Relaxed structures from a DFT study of these cases:
- a 2-atom W cluster on monolayer MoTe2
- a single W adatom on monolayer MoTe2
- a 3-atom W cluster on monolayer MoTe2
- a 4-atom W cluster on monolayer MoTe2
- a 5-atom W cluster on monolayer MoTe2
- a 6-atom W cluster on monolayer MoTe2

They can include metastable forms and reference structures, such as a clean host or a free molecule. Learned potentials proposed many of the starting structures, and made any amorphous part.

A slab (Mo16Te32W4), relaxed in rev-vdW-DF2:
52
Lattice="14.1524 0 0 7.0762 12.2564 0 0 0 22.0907" pbc="T T F"
Te 12.381 7.088 1.909
Te 14.204 10.247 1.908
Te 1.764 1.032 1.982
Te 5.304 1.029 2
Te 8.823 1.034 2.013
Te 12.372 1.028 1.974
Te 3.554 4.08 1.978
Te 7.06 4.095 2.028
Te 10.593 4.098 2.013
Te 14.149 4.066 1.951
Te 5.32 7.139 1.977
Te 8.837 7.149 2
Te 15.932 7.144 1.975
Te 7.065 10.213 1.982
Te 10.609 10.217 2.05
Te 17.706 10.226 1.951
Mo 12.539 9.103 3.695
Mo 14.145 0.004 3.778
Mo 3.535 0.084 3.808
Mo 5.281 3.058 3.828
Mo 8.828 3.074 3.826
Mo 12.389 3.069 3.789
Mo 15.926 3.094 3.78
Mo 3.555 6.119 3.788
Mo 14.133 6.103 3.756
Mo 7.068 6.155 3.828
Mo 10.629 6.169 3.807
Mo 8.771 9.153 3.808
Mo 15.933 9.222 3.756
Mo 19.436 9.173 3.78
Mo 14.124 12.223 3.807
Mo 17.689 12.249 3.789
Te 10.798 10.108 5.455
Te 8.839 1.005 5.605
Te 12.363 1.034 5.595
Te 1.702 1.074 5.618
Te 3.516 4.098 5.625
Te 7.056 4.097 5.629
Te 10.625 4.099 5.605
Te 14.151 4.101 5.595
Te 12.427 7.137 5.6
Te 5.285 7.162 5.625
Te 15.913 7.155 5.553
Te 6.997 10.246 5.618
Te 14.185 10.182 5.6
Te 17.676 10.207 5.594
Te 5.316 1.044 5.707
Te 8.83 7.131 5.706
W 9.012 9.466 7.267
W 10.461 11.976 7.267
W 8.575 11.391 8.778
W 10.56 10.245 9

A slab (Mo16Te32W5, net moment 2 μB), relaxed in r2SCAN+rVV10:
53
Lattice="14.1584 0 0 7.0792 12.2615 0 0 0 22.1" pbc="T T F"
Te 8.851 0.904 1.889
Te 7.016 4.103 1.95
Te 12.499 7.208 1.89
Te 1.763 1.036 2.027
Te 5.317 1.019 2.016
Te 12.38 1.02 2.017
Te 3.534 4.073 2.045
Te 10.582 4.101 2.005
Te 14.167 4.091 2.016
Te 15.946 7.134 2.041
Te 5.296 7.156 2.034
Te 8.801 7.181 1.979
Te 7.075 10.237 2.004
Te 10.64 10.227 2.009
Te 14.175 10.203 1.994
Te 17.714 10.201 2.041
Mo 8.659 2.864 3.684
Mo 10.725 6.375 3.689
Mo 3.544 0.006 3.807
Mo 10.582 0.012 3.81
Mo 12.453 3.037 3.797
Mo 5.328 3.057 3.816
Mo 15.916 3.061 3.837
Mo 3.551 6.119 3.84
Mo 7.057 6.108 3.811
Mo 14.129 6.141 3.817
Mo 5.338 9.198 3.831
Mo 8.844 9.232 3.783
Mo 12.421 9.177 3.788
Mo 15.922 9.188 3.817
Mo 14.188 12.234 3.779
Mo 7.083 12.259 3.812
Te 10.409 4.204 5.128
Te 1.778 1.008 5.618
Te 5.327 0.999 5.595
Te 12.373 0.989 5.636
Te 3.561 4.061 5.623
Te 7.125 4.081 5.638
Te 5.325 7.15 5.627
Te 8.883 7.173 5.578
Te 15.93 7.151 5.61
Te 7.108 10.221 5.619
Te 10.636 10.219 5.583
Te 14.155 10.221 5.601
Te 17.697 10.211 5.601
Te 8.853 1.003 5.669
Te 14.168 4.112 5.657
Te 12.405 7.161 5.663
W 11.855 3.361 7.179
W 9.524 4.173 7.632
W 11.815 5.744 7.987
W 10.128 1.85 8.079
W 9.685 6.464 8.254

A slab (Mo16Te32W5, net moment 2 μB), relaxed in r2SCAN+rVV10:
53
Lattice="14.1584 0 0 7.0792 12.2615 0 0 0 22.1" pbc="T T F"
Te 6.972 4.154 1.845
Te 12.473 1.037 1.911
Te 17.685 10.13 1.906
Te 1.783 1.023 1.995
Te 8.86 1.056 2.031
Te 3.529 4.096 2.013
Te 10.634 4.063 2.037
Te 14.181 4.1 2.006
Te 8.828 7.141 1.998
Te 12.376 7.147 2.024
Te 5.314 7.153 2.029
Te 7.075 10.195 2.011
Te 10.628 10.202 2.015
Te 14.143 10.196 1.991
Te 5.335 1.048 2.053
Te 15.918 7.167 2.066
Mo 8.62 3.315 3.722
Mo 17.903 12.125 3.67
Mo 12.48 2.996 3.803
Mo 1.77 3.061 3.814
Mo 5.359 3.17 3.802
Mo 3.554 6.118 3.82
Mo 7.091 6.075 3.798
Mo 14.128 6.116 3.829
Mo 10.584 6.155 3.803
Mo 8.849 9.173 3.805
Mo 12.396 9.194 3.83
Mo 19.43 9.206 3.795
Mo 15.922 9.267 3.824
Mo 10.588 12.245 3.792
Mo 14.133 12.153 3.81
Mo 7.08 12.258 3.779
Te 9.044 1.116 5.18
Te 10.617 4.061 5.55
Te 1.757 1.002 5.597
Te 12.406 0.979 5.606
Te 5.27 1.07 5.589
Te 3.534 4.09 5.614
Te 14.173 4.076 5.625
Te 8.828 7.144 5.616
Te 12.35 7.131 5.617
Te 5.331 7.17 5.589
Te 15.935 7.159 5.584
Te 7.073 10.207 5.578
Te 10.601 10.216 5.605
Te 14.138 10.139 5.69
Te 17.705 10.261 5.656
Te 7.002 4.095 5.795
W 7.532 0.172 7.158
W 9.003 2.625 7.499
W 9.867 0.264 7.739
W 6.652 2.132 8.205
W 8.575 1.443 9.482

A slab (Mo16Te32W5, net moment 2 μB), relaxed in r2SCAN+rVV10:
53
Lattice="14.1584 0 0 7.0792 12.2615 0 0 0 22.1" pbc="T T F"
Te 8.902 1.046 1.893
Te 7.097 4.109 1.928
Te 14.182 10.154 1.929
Te 1.746 1.032 2.033
Te 12.403 1.026 1.981
Te 3.488 4.098 1.958
Te 10.608 4.101 2.043
Te 14.152 4.095 2.004
Te 5.314 7.142 2.023
Te 12.382 7.141 1.969
Te 15.927 7.145 1.991
Te 8.848 7.171 1.999
Te 7.078 10.222 1.981
Te 17.704 10.212 1.999
Te 5.293 0.981 2.102
Te 10.636 10.275 2.15
Mo 5.319 3.221 3.734
Mo 14.39 12.16 3.714
Mo 10.613 0.037 3.76
Mo 8.785 3.027 3.778
Mo 12.405 3.05 3.799
Mo 15.919 3.087 3.814
Mo 7.112 6.093 3.793
Mo 14.135 6.144 3.791
Mo 17.675 6.11 3.783
Mo 10.619 6.184 3.807
Mo 12.495 9.122 3.802
Mo 5.331 9.215 3.792
Mo 8.767 9.174 3.823
Mo 15.921 9.183 3.78
Mo 21.2 12.232 3.806
Mo 3.39 0.094 3.947
Te 5.547 1.083 5.316
Te 10.589 4.083 5.548
Te 8.894 1.012 5.609
Te 12.343 1.015 5.592
Te 7.069 4.07 5.624
Te 14.133 4.13 5.595
Te 5.307 7.144 5.559
Te 8.826 7.133 5.621
Te 12.401 7.131 5.632
Te 15.935 7.149 5.584
Te 10.63 10.075 5.568
Te 7.049 10.217 5.639
Te 14.174 10.203 5.637
Te 17.699 10.226 5.555
Te 1.567 1.128 5.68
Te 3.546 4.048 5.652
W 3.657 0.224 7.104
W 5.622 1.629 7.941
W 13.021 11.308 7.994
W 3.547 2.515 8.063
W 11.031 10.347 8.24

A slab (Mo16Te32W5, net moment 2 μB), relaxed in r2SCAN+rVV10:
53
Lattice="14.1584 0 0 7.0792 12.2615 0 0 0 22.1" pbc="T T F"
Te 3.55 3.996 1.921
Te 15.883 7.168 1.946
Te 17.65 10.232 1.946
Te 7.161 10.3 1.881
Te 1.78 1.034 2.005
Te 5.315 1.016 2.019
Te 8.85 1.025 1.996
Te 12.41 1.025 2.01
Te 7.085 4.062 2.024
Te 10.62 4.074 1.996
Te 14.175 4.08 2.029
Te 12.377 7.144 2.003
Te 10.637 10.227 1.982
Te 14.126 10.22 2.011
Te 8.796 7.149 2.128
Te 5.311 7.16 2.082
Mo 17.523 5.963 3.722
Mo 19.557 9.481 3.709
Mo 7.088 0.001 3.807
Mo 8.88 3.049 3.815
Mo 1.815 3.056 3.805
Mo 5.292 3.066 3.813
Mo 12.379 3.066 3.805
Mo 10.672 6.08 3.818
Mo 14.164 6.149 3.796
Mo 12.361 9.187 3.811
Mo 15.893 9.19 3.784
Mo 8.844 9.335 3.797
Mo 7.116 12.248 3.794
Mo 10.616 12.25 3.801
Mo 17.694 12.257 3.773
Mo 7.074 5.968 3.916
Te 5.092 7.318 5.208
Te 8.953 7.237 5.536
Te 1.775 1.028 5.603
Te 5.295 0.992 5.591
Te 8.884 0.982 5.597
Te 12.397 1.014 5.573
Te 10.636 4.066 5.632
Te 14.169 4.084 5.58
Te 12.414 7.142 5.616
Te 15.93 7.16 5.606
Te 10.63 10.239 5.625
Te 14.149 10.21 5.592
Te 17.682 10.235 5.574
Te 7.083 3.893 5.672
Te 3.577 4.1 5.69
Te 7.107 10.235 5.677
W 6.783 6.181 7.078
W 4.594 7.255 7.847
W 4.833 5.014 8.064
W 6.727 8.719 8.067
W 8.542 7.441 8.207

A slab (Mo16Te32W5, net moment 2 μB), relaxed in r2SCAN+rVV10:
53
Lattice="14.1584 0 0 7.0792 12.2615 0 0 0 22.1" pbc="T T F"
Te 12.391 0.986 1.935
Te 1.775 1.012 2.006
Te 5.315 1.02 2.009
Te 8.845 1.017 1.973
Te 3.552 4.09 2.002
Te 7.072 4.094 1.982
Te 14.209 4.089 1.968
Te 5.286 7.155 1.986
Te 8.8 7.187 1.977
Te 15.933 7.153 1.992
Te 7.064 10.223 1.976
Te 10.628 10.217 1.986
Te 14.139 10.206 2.014
Te 17.68 10.219 2.031
Te 10.668 4.12 2.078
Te 12.385 7.117 2.082
Mo 7.096 -0.001 3.797
Mo 10.625 0.044 3.789
Mo 8.806 3.043 3.77
Mo 12.537 2.957 3.763
Mo 1.785 3.066 3.791
Mo 5.313 3.067 3.79
Mo 7.051 6.133 3.782
Mo 14.246 6.079 3.817
Mo 17.693 6.142 3.798
Mo 10.488 6.237 3.823
Mo 5.324 9.187 3.792
Mo 8.839 9.246 3.779
Mo 12.361 9.222 3.821
Mo 15.899 9.174 3.809
Mo 10.627 12.241 3.796
Mo 21.203 12.249 3.777
Te 10.686 3.996 5.461
Te 1.766 1.01 5.566
Te 5.311 1.02 5.585
Te 8.85 1.036 5.596
Te 12.402 0.995 5.618
Te 3.547 4.083 5.588
Te 7.109 4.105 5.615
Te 14.202 4.054 5.617
Te 12.431 7.142 5.579
Te 5.291 7.15 5.593
Te 15.955 7.15 5.625
Te 8.691 7.262 5.613
Te 7.065 10.244 5.587
Te 10.601 10.229 5.616
Te 14.151 10.23 5.604
Te 17.692 10.231 5.562
W 10.557 6.061 7.344
W 8.148 4.628 8.156
W 10.311 3.784 8.369
W 8.456 6.909 8.492
W 10.226 5.801 9.678

A slab (Mo16Te32W5, net moment 2 μB), relaxed in r2SCAN+rVV10:
53
Lattice="14.1584 0 0 7.0792 12.2615 0 0 0 22.1" pbc="T T F"
Te 12.483 1.037 1.9
Te 6.971 4.161 1.859
Te 17.686 10.135 1.916
Te 1.79 1.025 1.985
Te 8.865 1.057 2.037
Te 3.523 4.1 2.012
Te 10.625 4.061 2.046
Te 14.177 4.099 2.01
Te 5.305 7.148 2.026
Te 8.832 7.142 1.993
Te 12.371 7.147 2.026
Te 7.078 10.196 2.012
Te 10.628 10.201 2.015
Te 14.146 10.195 2.004
Te 5.337 1.046 2.056
Te 15.909 7.166 2.057
Mo 8.62 3.296 3.729
Mo 17.917 12.149 3.668
Mo 0.012 0.008 3.774
Mo 12.477 2.982 3.8
Mo 1.773 3.054 3.81
Mo 5.35 3.166 3.801
Mo 7.095 6.092 3.798
Mo 14.128 6.124 3.83
Mo 17.694 6.126 3.819
Mo 10.581 6.157 3.807
Mo 8.851 9.165 3.804
Mo 12.392 9.19 3.831
Mo 15.926 9.246 3.829
Mo 19.429 9.2 3.795
Mo 10.586 12.248 3.788
Mo 14.141 12.163 3.814
Te 9.057 1.107 5.208
Te 10.613 4.053 5.548
Te 1.762 1.004 5.598
Te 12.418 0.977 5.604
Te 5.269 1.071 5.585
Te 3.528 4.09 5.607
Te 14.171 4.071 5.617
Te 8.829 7.145 5.621
Te 12.349 7.131 5.619
Te 5.321 7.166 5.586
Te 15.927 7.157 5.596
Te 7.076 10.212 5.568
Te 10.6 10.216 5.602
Te 17.712 10.263 5.634
Te 14.141 10.14 5.682
Te 6.993 4.105 5.788
W 7.519 0.165 7.176
W 8.973 2.636 7.489
W 9.832 0.288 7.806
W 6.603 2.144 8.164
W 8.506 1.491 9.492

A slab (Mo16Te32W5, net moment 2 μB), relaxed in PBEsol:
53
Lattice="13.9651 0 0 6.9826 12.0942 0 0 0 21.7983" pbc="T T F"
Te 7.036 10.128 1.841
Te 17.41 10.103 1.831
Te 1.747 1.017 1.923
Te 5.233 0.999 1.946
Te 8.722 1.025 1.923
Te 12.226 1.017 1.928
Te 3.507 3.979 1.876
Te 10.466 4.036 1.921
Te 12.203 7.044 1.949
Te 15.678 7.062 1.857
Te 10.483 10.071 1.915
Te 6.987 4.023 1.969
Te 13.971 4.045 1.962
Te 13.962 10.057 1.991
Te 8.67 7.037 2.094
Te 5.272 7.051 2.054
Mo 6.994 0.022 3.748
Mo 1.78 3.023 3.724
Mo 12.189 3.033 3.737
Mo 17.287 5.954 3.679
Mo 13.992 6.095 3.745
Mo 15.786 9.022 3.733
Mo 19.202 9.335 3.651
Mo 6.998 12.08 3.716
Mo 10.457 12.07 3.734
Mo 17.442 12.067 3.701
Mo 5.221 3.022 3.755
Mo 8.768 3.019 3.757
Mo 10.529 5.986 3.783
Mo 12.174 9.042 3.764
Mo 8.718 9.195 3.754
Mo 6.984 5.876 3.907
Te 5.045 7.238 5.231
Te 1.735 1.021 5.534
Te 5.206 0.969 5.541
Te 8.769 0.97 5.544
Te 12.219 1.003 5.508
Te 13.973 4.029 5.515
Te 13.99 10.056 5.507
Te 6.987 3.793 5.649
Te 10.492 4.002 5.604
Te 3.525 4.056 5.622
Te 12.256 7.041 5.585
Te 8.844 7.138 5.552
Te 15.743 7.054 5.611
Te 6.981 10.104 5.603
Te 10.477 10.102 5.591
Te 17.459 10.117 5.569
W 6.672 6.055 7.041
W 4.414 7.064 7.821
W 6.469 8.617 7.936
W 4.746 4.829 8.001
W 8.322 7.401 8.209

A slab (Mo16Te32W5, net moment 2 μB), relaxed in rev-vdW-DF2:
53
Lattice="14.1524 0 0 7.0762 12.2564 0 0 0 22.0907" pbc="T T F"
Te 3.553 4.034 1.924
Te 15.898 7.149 1.912
Te 17.656 10.237 1.891
Te 7.122 10.264 1.893
Te 1.771 1.031 1.977
Te 5.303 1.018 1.99
Te 8.839 1.032 1.967
Te 12.393 1.027 1.975
Te 7.076 4.077 2.021
Te 10.615 4.082 1.956
Te 14.161 4.087 1.996
Te 12.373 7.142 1.979
Te 10.618 10.21 1.961
Te 14.148 10.198 2.024
Te 8.789 7.133 2.131
Te 5.326 7.157 2.087
Mo 17.538 6.029 3.741
Mo 19.468 9.445 3.719
Mo 7.083 0.02 3.797
Mo 1.802 3.072 3.778
Mo 5.282 3.063 3.813
Mo 8.896 3.055 3.801
Mo 12.359 3.072 3.786
Mo 10.681 6.063 3.817
Mo 14.169 6.157 3.785
Mo 12.342 9.166 3.805
Mo 15.98 9.153 3.78
Mo 8.83 9.317 3.804
Mo 7.09 12.24 3.775
Mo 10.607 12.236 3.788
Mo 17.677 12.237 3.757
Mo 7.06 5.976 3.948
Te 5.11 7.326 5.318
Te 1.763 1.035 5.593
Te 5.281 0.985 5.604
Te 8.88 0.987 5.6
Te 12.384 1.018 5.572
Te 14.159 4.083 5.579
Te 12.42 7.136 5.63
Te 15.927 7.145 5.641
Te 8.97 7.223 5.581
Te 10.621 10.236 5.641
Te 14.17 10.194 5.568
Te 17.682 10.256 5.617
Te 7.091 3.864 5.687
Te 3.574 4.111 5.698
Te 10.638 4.059 5.652
Te 7.081 10.233 5.682
W 6.802 6.128 7.128
W 4.603 7.149 7.978
W 4.893 4.896 8.136
W 6.684 8.694 8.092
W 8.526 7.44 8.281

A slab (Mo16Te32W5, net moment 0.1 μB), relaxed in PBEsol:
53
Lattice="13.9651 0 0 6.9826 12.0942 0 0 0 21.7983" pbc="T T F"
Te 1.742 1.007 1.945
Te 5.234 1.011 1.937
Te 8.722 0.998 1.916
Te 12.221 1.002 1.913
Te 3.494 4.024 1.939
Te 6.958 4.024 1.873
Te 13.982 4.042 1.901
Te 5.23 7.054 1.924
Te 6.98 10.082 1.914
Te 10.487 10.083 1.921
Te 13.957 10.078 1.945
Te 10.467 4.037 1.992
Te 8.729 7.048 1.981
Te 15.706 7.049 1.951
Te 12.23 7.061 1.954
Te 17.455 10.077 1.968
Mo 6.984 0.007 3.738
Mo 10.478 0.032 3.743
Mo 5.259 3.033 3.729
Mo 8.628 3.017 3.723
Mo 12.306 3.004 3.724
Mo 15.695 3.041 3.739
Mo 3.501 6.041 3.739
Mo 6.948 5.975 3.73
Mo 5.271 9.064 3.745
Mo 8.736 9.134 3.732
Mo 10.479 12.083 3.74
Mo 20.928 12.082 3.734
Mo 13.964 6.013 3.758
Mo 10.51 6.084 3.757
Mo 12.208 9.083 3.761
Mo 15.688 9.064 3.753
Te 1.741 1.008 5.527
Te 5.232 1.012 5.542
Te 10.471 3.931 5.468
Te 3.494 4.02 5.539
Te 15.73 7.041 5.549
Te 8.635 7.102 5.512
Te 17.462 10.082 5.527
Te 8.717 1.012 5.553
Te 12.231 1.006 5.556
Te 6.997 4.041 5.621
Te 13.979 4.017 5.584
Te 5.237 7.043 5.551
Te 12.297 7.095 5.59
Te 6.985 10.094 5.561
Te 10.468 10.096 5.573
Te 13.965 10.105 5.557
W 10.446 6.008 7.287
W 8.033 4.595 8.14
W 10.188 3.748 8.382
W 8.354 6.877 8.439
W 10.084 5.773 9.651

A slab (Mo16Te32W5, net moment 0.3 μB), relaxed in rev-vdW-DF2:
53
Lattice="14.1524 0 0 7.0762 12.2564 0 0 0 22.0907" pbc="T T F"
Te 7.048 4.073 1.904
Te 1.769 1.022 1.985
Te 5.305 1.031 1.989
Te 8.84 1.016 1.971
Te 12.387 1.014 1.956
Te 3.546 4.078 1.989
Te 10.608 4.087 2.036
Te 14.172 4.095 1.953
Te 5.301 7.147 1.973
Te 8.839 7.143 2.025
Te 15.917 7.144 1.995
Te 12.389 7.151 1.997
Te 7.072 10.22 1.958
Te 10.632 10.224 1.958
Te 14.145 10.212 1.993
Te 17.685 10.211 2.003
Mo 7.076 0.005 3.791
Mo 10.624 0.021 3.793
Mo 12.473 3.037 3.776
Mo 5.342 3.083 3.787
Mo 8.731 3.07 3.777
Mo 15.912 3.073 3.791
Mo 7.033 6.034 3.779
Mo 3.544 6.124 3.792
Mo 14.153 6.099 3.808
Mo 10.645 6.161 3.804
Mo 5.329 9.19 3.792
Mo 12.363 9.203 3.808
Mo 15.906 9.186 3.804
Mo 8.862 9.268 3.775
Mo 10.616 12.246 3.791
Mo 21.215 12.25 3.784
Te 10.615 3.985 5.524
Te 8.754 7.203 5.542
Te 1.766 1.02 5.59
Te 5.302 1.027 5.599
Te 8.836 1.025 5.603
Te 12.397 1.014 5.612
Te 3.542 4.077 5.6
Te 14.171 4.072 5.636
Te 5.305 7.141 5.603
Te 15.939 7.137 5.609
Te 12.447 7.184 5.642
Te 7.078 10.23 5.609
Te 10.61 10.233 5.631
Te 14.15 10.235 5.611
Te 17.695 10.216 5.592
Te 7.093 4.096 5.7
W 10.567 6.096 7.37
W 8.146 4.691 8.268
W 10.308 3.833 8.494
W 8.479 6.992 8.516
W 10.236 5.895 9.742

A slab (Mo16Te32W6, net moment 2 μB), relaxed in r2SCAN+rVV10:
54
Lattice="14.1584 0 0 7.0792 12.2615 0 0 0 22.1" pbc="T T F"
Te 1.762 1.029 2.015
Te 5.311 1.022 2.017
Te 8.855 1.011 2.003
Te 12.394 1.007 2.002
Te 10.607 4.045 1.963
Te 3.539 4.083 1.994
Te 7.062 4.087 2.001
Te 14.162 4.075 2.01
Te 5.321 7.152 2.019
Te 8.823 7.159 1.98
Te 12.377 7.168 1.983
Te 15.964 7.163 1.988
Te 7.086 10.218 2.038
Te 10.589 10.247 1.969
Te 14.188 10.238 1.965
Te 17.714 10.222 2.027
Mo 10.565 6.091 3.741
Mo 12.383 9.282 3.736
Mo 3.525 0.001 3.801
Mo 10.63 0.01 3.816
Mo 14.158 0.014 3.821
Mo 12.364 3.038 3.792
Mo 1.8 3.066 3.809
Mo 5.294 3.074 3.804
Mo 8.825 3.061 3.781
Mo 3.554 6.104 3.799
Mo 7.089 6.117 3.806
Mo 14.194 6.148 3.759
Mo 5.314 9.185 3.826
Mo 8.877 9.186 3.807
Mo 15.916 9.201 3.796
Mo 14.167 12.248 3.793
Te 12.346 7.198 5.395
Te 1.777 1.024 5.611
Te 5.309 1.017 5.591
Te 8.842 1.028 5.596
Te 12.387 1.028 5.624
Te 3.542 4.083 5.626
Te 7.072 4.073 5.603
Te 10.602 4.075 5.573
Te 14.146 4.117 5.585
Te 5.32 7.136 5.607
Te 8.883 7.13 5.628
Te 15.94 7.154 5.585
Te 7.098 10.212 5.605
Te 10.642 10.23 5.604
Te 14.141 10.191 5.624
Te 17.691 10.22 5.601
W 12.309 7.202 8.042
W 13.538 5.107 8.12
W 11.079 4.754 8.206
W 9.921 6.671 8.23
W 15.05 7.051 8.22
W 13.949 9.008 8.214

A slab (Mo16Te32W6), relaxed in r2SCAN+rVV10:
54
Lattice="14.1584 0 0 7.0792 12.2615 0 0 0 22.1" pbc="T T F"
Te 16.023 7.2 1.929
Te 1.751 1.041 2.011
Te 5.305 1.019 2.029
Te 8.85 0.996 2.006
Te 12.387 0.978 1.975
Te 10.586 4.04 1.98
Te 3.53 4.088 2
Te 7.057 4.087 2.002
Te 12.384 7.145 2.007
Te 5.328 7.154 2.018
Te 8.811 7.163 1.967
Te 7.089 10.223 2.049
Te 10.588 10.244 1.956
Te 14.198 10.226 1.979
Te 17.723 10.225 2.024
Te 14.121 4.106 2.059
Mo 12.372 9.285 3.731
Mo 10.641 0.002 3.82
Mo 14.145 0.031 3.823
Mo 8.8 3.034 3.784
Mo 12.316 2.951 3.799
Mo 1.796 3.067 3.811
Mo 5.293 3.083 3.807
Mo 3.553 6.126 3.796
Mo 7.092 6.127 3.807
Mo 10.506 6.09 3.752
Mo 14.322 6.248 3.753
Mo 5.311 9.186 3.827
Mo 8.894 9.181 3.804
Mo 15.954 9.185 3.805
Mo 10.587 12.248 3.798
Mo 14.174 12.242 3.801
Te 12.362 7.175 5.356
Te 14.103 4.144 5.524
Te 1.772 1.034 5.613
Te 5.3 1.016 5.579
Te 8.838 1.012 5.602
Te 3.539 4.091 5.616
Te 7.065 4.074 5.604
Te 10.579 4.067 5.557
Te 5.327 7.136 5.606
Te 8.866 7.14 5.641
Te 16.003 7.185 5.636
Te 7.106 10.217 5.591
Te 10.642 10.222 5.605
Te 14.145 10.173 5.609
Te 17.705 10.225 5.613
Te 12.386 0.998 5.657
W 12.32 7.208 8.009
W 13.528 5.092 8.09
W 11.073 4.772 8.184
W 9.935 6.701 8.233
W 15.052 7.036 8.223
W 13.964 8.998 8.215

A slab (Mo16Te32W6, net moment 2 μB), relaxed in r2SCAN+rVV10:
54
Lattice="14.1584 0 0 7.0792 12.2615 0 0 0 22.1" pbc="T T F"
Te 1.786 0.923 1.902
Te 12.311 7.216 1.902
Te 5.303 1.009 2.021
Te 8.852 1.024 2.037
Te 12.384 0.978 1.958
Te 3.586 4.107 1.997
Te 7.075 4.082 2.018
Te 10.578 4.105 1.958
Te 14.194 4.107 2.006
Te 5.327 7.163 2.009
Te 15.968 7.183 1.997
Te 10.608 10.212 2
Te 14.144 10.219 2.021
Te 17.691 10.217 2.018
Te 8.844 7.143 2.05
Te 7.068 10.219 2.05
Mo 1.921 2.854 3.72
Mo 12.266 2.994 3.72
Mo 14.051 6.367 3.72
Mo 14.177 0.068 3.799
Mo 5.321 3.048 3.813
Mo 8.856 3.087 3.814
Mo 7.054 6.113 3.826
Mo 10.687 6.113 3.799
Mo 3.578 6.153 3.816
Mo 8.869 9.208 3.819
Mo 12.357 9.187 3.804
Mo 15.919 9.215 3.814
Mo 19.44 9.184 3.826
Mo 10.595 12.239 3.804
Mo 14.149 12.256 3.817
Mo 17.72 12.256 3.814
Te 14.219 4.122 5.119
Te 5.297 1.006 5.605
Te 8.854 1.025 5.596
Te 12.395 1.03 5.637
Te 3.553 4.084 5.614
Te 7.076 4.069 5.619
Te 10.629 4.089 5.636
Te 8.861 7.138 5.578
Te 5.321 7.16 5.637
Te 15.932 7.165 5.614
Te 7.072 10.235 5.578
Te 10.621 10.219 5.62
Te 14.139 10.215 5.605
Te 17.681 10.224 5.619
Te 1.783 0.975 5.686
Te 12.355 7.187 5.686
W 12.845 3.329 7.29
W 15.521 3.317 7.325
W 14.173 5.652 7.325
W 14.162 2.662 9.319
W 12.926 4.802 9.32
W 15.392 4.8 9.344

A slab (Mo16Te32W6), relaxed in r2SCAN+rVV10:
54
Lattice="14.1584 0 0 7.0792 12.2615 0 0 0 22.1" pbc="T T F"
Te 14.11 10.235 1.822
Te 10.685 10.252 1.772
Te 17.523 10.276 1.751
Te 5.252 1.061 1.903
Te 8.818 1.056 1.905
Te 10.625 4.021 1.945
Te 14.108 3.977 1.929
Te 3.465 4.054 1.918
Te 7.049 4.12 1.901
Te 12.362 7.086 1.874
Te 15.862 7.101 1.86
Te 1.653 0.882 2.001
Te 12.409 0.865 2.022
Te 8.86 7.143 1.987
Te 5.251 7.188 2.007
Te 7.06 10.021 2.239
Mo 12.392 9.169 3.623
Mo 15.833 9.175 3.622
Mo 7.034 0.006 3.659
Mo 15.87 2.994 3.727
Mo 5.286 3.108 3.711
Mo 8.791 3.086 3.725
Mo 10.647 6.081 3.715
Mo 14.119 6.069 3.684
Mo 17.583 6.109 3.692
Mo 19.008 9.321 3.746
Mo 10.629 12.197 3.699
Mo 17.578 12.187 3.718
Mo 12.376 2.966 3.754
Mo 7.064 6.051 3.764
Mo 9.234 9.214 3.772
Mo 7.045 12.075 3.893
W 7.024 9.287 5.064
Te 14.106 10.204 5.426
Te 1.801 0.946 5.549
Te 8.753 1.045 5.488
Te 5.303 1.055 5.469
Te 10.611 4.034 5.518
Te 14.126 4.034 5.522
Te 3.473 4.07 5.498
Te 5.182 7.112 5.513
Te 12.407 7.137 5.472
Te 15.834 7.14 5.471
Te 12.281 0.897 5.616
Te 7.037 4.056 5.577
Te 8.94 7.089 5.597
Te 10.908 10.291 5.571
Te 17.29 10.293 5.591
W 7.069 11.367 6.79
W 19.445 9.577 7.018
W 8.815 9.52 7.076
W 6.995 7.811 7.536
W 6.953 9.826 8.825
Te 8.993 11.643 8.899

A slab (Mo16Te32W6, net moment 1.4 μB), relaxed in PBEsol:
54
Lattice="13.9651 0 0 6.9826 12.0942 0 0 0 21.7983" pbc="T T F"
Te 8.73 0.996 1.939
Te 12.222 0.999 1.94
Te 3.486 4.024 1.932
Te 6.963 4.033 1.927
Te 10.465 3.989 1.91
Te 13.965 4.021 1.947
Te 8.702 7.06 1.914
Te 12.212 7.067 1.933
Te 15.748 7.066 1.921
Te 10.443 10.104 1.894
Te 13.994 10.095 1.902
Te 1.736 1.02 1.957
Te 5.24 1.002 1.96
Te 5.247 7.053 1.957
Te 6.991 10.08 1.982
Te 17.471 10.086 1.966
Mo 5.228 3.037 3.749
Mo 8.688 3.02 3.722
Mo 3.502 6.017 3.744
Mo 6.997 6.022 3.75
Mo 10.411 6.009 3.693
Mo 14.016 6.057 3.71
Mo 15.699 9.073 3.747
Mo 12.208 9.164 3.684
Mo 10.458 12.079 3.746
Mo 13.978 12.075 3.746
Mo 10.483 0.02 3.762
Mo 13.958 0.023 3.769
Mo 1.766 3.035 3.76
Mo 12.208 2.998 3.751
Mo 5.24 9.059 3.772
Mo 8.773 9.06 3.753
Te 12.182 7.095 5.344
Te 5.236 1.003 5.54
Te 10.446 4.019 5.529
Te 1.756 1.013 5.564
Te 8.72 1.021 5.555
Te 12.216 1.013 5.587
Te 3.499 4.028 5.58
Te 6.974 4.016 5.567
Te 13.946 4.067 5.561
Te 5.249 7.034 5.56
Te 8.759 7.031 5.585
Te 15.732 7.063 5.552
Te 13.948 10.046 5.579
Te 7.007 10.073 5.553
Te 10.499 10.085 5.575
Te 17.451 10.085 5.558
W 12.103 7.159 7.99
W 10.882 4.715 8.138
W 13.331 5.065 8.064
W 9.722 6.62 8.171
W 14.835 6.999 8.155
W 13.745 8.954 8.153
